Relaxed surfaces of Cs4Pr6OsI13 (C2/m)

Miller indices refer to the conventional cell with roughly a = 14.6 Å, b = 14.1 Å, c = 12.6 Å, beta = 119.9°. A slab's termination, or an adsorbate's site, needn't be the most stable one. Unless it was free, the lattice is the bulk crystal's, which may come from another functional.

A (10-1) slab (8 Cs, 26 I, 2 Os and 12 Pr atoms, net moment 2 μB), relaxed in r2SCAN+rVV10:
48
Lattice="13.5341 0 0 0 13.7752 0 0 0 29.8577" pbc="T T F"
I 2.991 2.269 8.171
I 2.991 11.506 8.171
Pr 1.186 0 9.55
I 12.492 2.418 10.104
I 12.492 11.357 10.104
I 6.737 0 10.461
Cs 13.143 6.888 10.941
Pr 4.148 1.967 11.071
Pr 4.148 11.808 11.071
Os 2.371 0 11.998
I 2.525 4.586 12.111
I 2.525 9.189 12.111
Cs 9.211 2.902 12.166
I 8.983 6.888 12.183
Cs 9.211 10.874 12.166
Pr 0.565 2.028 12.862
Pr 0.565 11.747 12.862
Cs 5.385 6.888 13.615
I 11.604 0 13.768
I 5.739 2.358 13.916
I 12.181 4.62 13.948
I 12.181 9.155 13.948
I 5.739 11.417 13.916
Pr 3.572 0 14.475
Pr 10.328 6.888 15.383
I 1.72 2.267 15.91
I 8.162 4.53 15.941
I 8.162 9.246 15.941
I 1.72 11.508 15.91
I 2.297 6.888 16.09
Cs 8.516 0 16.243
Pr 13.336 4.859 16.996
Pr 13.336 8.916 16.996
I 4.918 0 17.674
I 11.375 2.302 17.746
Cs 4.69 3.986 17.692
Cs 4.69 9.789 17.692
I 11.375 11.473 17.746
Os 11.53 6.888 17.86
Pr 9.752 4.921 18.786
Pr 9.752 8.854 18.786
Cs 0.758 0 18.916
I 7.164 6.888 19.397
I 1.409 4.47 19.754
I 1.409 9.306 19.754
Pr 12.714 6.888 20.308
I 10.909 4.618 21.687
I 10.909 9.157 21.687

A (11-2) slab (8 Cs, 26 I, 2 Os and 12 Pr atoms, net moment 2 μB), relaxed in r2SCAN+rVV10 with the first 30 atoms held:
48
Lattice="9.964 0 0 -3.5603 18.9803 0 0 0 32.1782" pbc="T T F"
Pr 7.648 4.005 12.516
I 1.294 16.62 12.852
Os 7.742 1.279 13.276
I 5.962 10.769 13.276
I 0.666 4.918 13.699
Cs -1.579 13.949 13.817
Pr 4.276 17.533 14.035
Pr 0.449 1.62 14.15
Cs -1.283 8.424 14.883
I 1.8 10.899 14.978
I 4.654 14.338 15.069
I -2.636 17.546 15.135
I 3.649 1.729 15.231
I 6.558 5.12 15.355
Pr 6.837 1.944 15.779
Pr 4.645 11.382 16.399
I 4.924 8.206 16.823
I -2.132 11.598 16.947
I 0.594 14.761 17.043
I 3.267 17.969 17.109
I -0.283 2.427 17.2
Cs 2.801 4.903 17.296
Pr 1.068 11.707 18.028
Pr 3.645 14.774 18.143
Cs -0.464 18.357 18.362
I 0.852 8.409 18.479
I 5.52 2.558 18.902
Os 3.74 12.048 18.902
I 6.628 15.687 19.326
Pr 3.834 9.321 19.662
Cs 2.742 2.963 8.713
I 5.717 0.414 9.257
I 8.975 3.59 9.548
Pr 8.569 0.6 10.807
I 5.394 16.315 11.216
I 1.817 0.563 11.358
I 4.583 4.09 11.625
Cs 3.278 13.126 11.942
Pr 5.046 0.914 12.394
Pr 6.435 12.412 19.784
Cs 8.204 0.201 20.237
I 6.899 9.237 20.553
I -0.299 12.763 20.821
I 2.527 15.992 20.962
Pr 2.913 12.727 21.371
I 2.506 9.737 22.63
I 5.765 12.912 22.921
Cs -1.225 10.364 23.465

A (100) slab (8 Cs, 26 I, 2 Os and 12 Pr atoms, net moment 2 μB), relaxed in r2SCAN+rVV10:
48
Lattice="12.3665 0 0 0 13.7752 0 0 0 31.9547" pbc="T T F"
I 6.299 0 8.295
I 2.863 2.375 10.623
I 2.863 11.4 10.623
Pr 6.044 1.988 10.765
I 9.222 2.751 10.756
I 9.222 11.024 10.756
Pr 6.044 11.787 10.765
Cs 8.27 6.888 11.184
Pr 8.897 0 12.618
Pr 3.388 0 12.764
Os 6.155 0 12.752
I 12.314 0 12.821
I 5.816 4.592 12.793
I 5.816 9.183 12.793
Cs 0.024 3.696 12.964
Cs 0.024 10.079 12.964
I 9.985 6.888 14.526
Pr 6.211 2.005 14.765
Pr 6.211 11.77 14.765
I 9.449 2.233 15.007
I 9.449 11.542 15.007
I 2.998 2.175 15.186
I 2.998 11.6 15.186
Cs 3.797 6.888 15.3
Cs 12.15 0 16.654
I 0.582 4.713 16.769
I 0.582 9.062 16.769
I 6.499 4.654 16.947
I 6.499 9.121 16.947
Pr 9.736 4.883 17.19
Pr 9.736 8.892 17.19
I 5.962 0 17.428
Cs 3.557 3.192 18.991
Cs 3.557 10.584 18.991
I 3.634 6.888 19.133
I 10.131 2.296 19.161
Pr 0.193 6.888 19.191
Os 9.792 6.888 19.203
I 10.131 11.48 19.161
Pr 7.05 6.888 19.336
Cs 7.678 0 20.771
I 6.725 4.136 21.199
Pr 9.903 4.9 21.189
Pr 9.903 8.876 21.189
I 6.725 9.639 21.199
I 0.718 4.513 21.331
I 0.718 9.262 21.331
I 9.649 6.888 23.66

A (22-1) slab (12 Cs, 39 I, 3 Os and 18 Pr atoms, net moment 2.8 μB), relaxed in r2SCAN+rVV10 with the first 51 atoms held:
72
Lattice="9.964 0 0 1.5175 21.5065 0 0 0 35.1284" pbc="T T F"
Cs 2.801 10.609 12.481
Cs 9.059 19.111 12.512
Pr 5.07 4.311 12.56
Os 7.742 5.209 12.834
Pr 0.449 6.107 13.108
Cs 7.943 12.813 13.156
Cs 4.237 21.315 13.187
I 4.212 14.037 13.627
I 3.649 7.022 13.692
Pr 6.837 7.586 13.863
I 9.681 9.001 14.364
I 10.116 15.848 14.518
I 8.926 1.196 14.561
Pr 3.203 16.719 15.189
I 6.186 18.213 15.206
I 5.52 10.417 15.317
I 4.854 2.621 15.428
Pr 7.836 4.116 15.444
I 0.924 4.987 16.115
I 2.114 19.638 16.073
I 1.359 11.834 16.269
Pr 4.203 13.249 16.771
I 7.39 13.812 16.941
I 6.827 6.798 17.007
Cs 8.32 21.027 17.446
Cs 3.097 8.022 17.478
Pr 10.59 14.728 17.525
Os 3.298 15.626 17.8
Cs 1.981 1.723 18.121
Pr 5.969 16.524 18.074
Cs 8.239 10.225 18.153
I 8.215 2.947 18.592
I 9.169 17.44 18.658
Pr 2.392 18.003 18.828
I 5.237 19.418 19.33
I 4.154 4.759 19.484
I 4.482 11.614 19.526
Pr 7.206 5.63 20.155
I 10.188 7.124 20.171
I 11.04 20.835 20.282
I 10.374 13.039 20.394
Pr 3.392 14.533 20.41
I 6.116 8.549 21.039
I 6.444 15.404 21.081
I 5.361 0.745 21.235
Pr 8.205 2.16 21.737
I 1.429 2.723 21.907
I 2.383 17.215 21.973
Cs 2.359 9.937 22.412
Cs 8.617 18.439 22.444
Pr 4.628 3.639 22.491
Cs 2.484 2.391 8.705
I 8.877 3.788 8.666
I 4.67 5.417 9.535
Pr 7.687 6.331 10.284
I 0.69 7.699 10.309
I 1.577 21.277 10.549
I 6.525 9.363 11.127
I 5.692 1.268 11.247
Pr 8.613 2.795 11.744
I 1.852 3.33 12.199
Os 7.331 4.541 22.761
Pr 10.034 5.463 23.109
Cs 3.679 20.82 23.19
I 3.283 6.419 23.598
Pr 6.497 6.879 23.847
I 9.317 8.383 24.276
I 8.46 0.351 24.421
I 4.427 2.022 25.244
Pr 7.396 3.407 25.332
I 0.46 4.1 25.946
I 6.288 5.942 26.864

A (111) slab (8 Cs, 26 I, 2 Os and 12 Pr atoms, net moment 1.8 μB), relaxed in r2SCAN+rVV10 with the first 26 atoms held:
48
Lattice="9.964 0 0 5.0779 17.8017 0 0 0 31.3949" pbc="T T F"
Cs 11.945 7.446 12.715
Os 7.3 12.872 12.903
Cs 7.541 0.497 13.091
Pr 4.628 12.151 13.504
I 6.385 17.235 13.857
I 11.393 11.161 13.951
Cs 6.803 5.675 14.189
Pr 8.205 10.71 14.329
I 10.56 3.766 14.599
I 10.446 15.497 14.885
I 5.361 9.516 15.238
Pr 7.394 14.459 15.247
I 4.668 2.26 15.317
I 9.522 7.943 15.902
I 4.412 13.627 16.488
Pr 1.686 1.428 16.558
I 3.719 6.371 16.567
I 8.598 0.39 16.92
I 8.484 12.121 17.206
Pr 10.839 5.176 17.476
Cs 12.241 10.212 17.616
I 7.651 4.725 17.854
I 7.773 16.454 17.947
Pr 4.452 3.735 18.301
Cs 11.503 15.389 18.714
Os 1.78 3.014 18.902
Cs 12.471 15.066 8.441
I 6.043 13.57 8.563
I 10.244 12.03 9.529
I 9.778 0.095 9.936
Pr 7.23 11.325 10.591
I 9.41 16.452 10.666
I 4.265 10.065 10.979
Pr 6.421 15.067 11.409
Cs 2.616 1.917 11.642
I 8.32 8.456 11.833
I 13.208 14.646 12.014
Pr 9.96 13.617 12.334
Cs 7.084 8.324 18.83
Pr 9.034 2.261 19.559
I 5.779 1.238 19.925
I 10.757 7.424 19.882
Pr 2.576 0.896 20.39
I 4.787 5.835 20.743
I 14.773 17.315 21.045
Pr 1.836 4.582 21.246
I 8.751 4.165 22.076
I 2.906 2.334 23.188
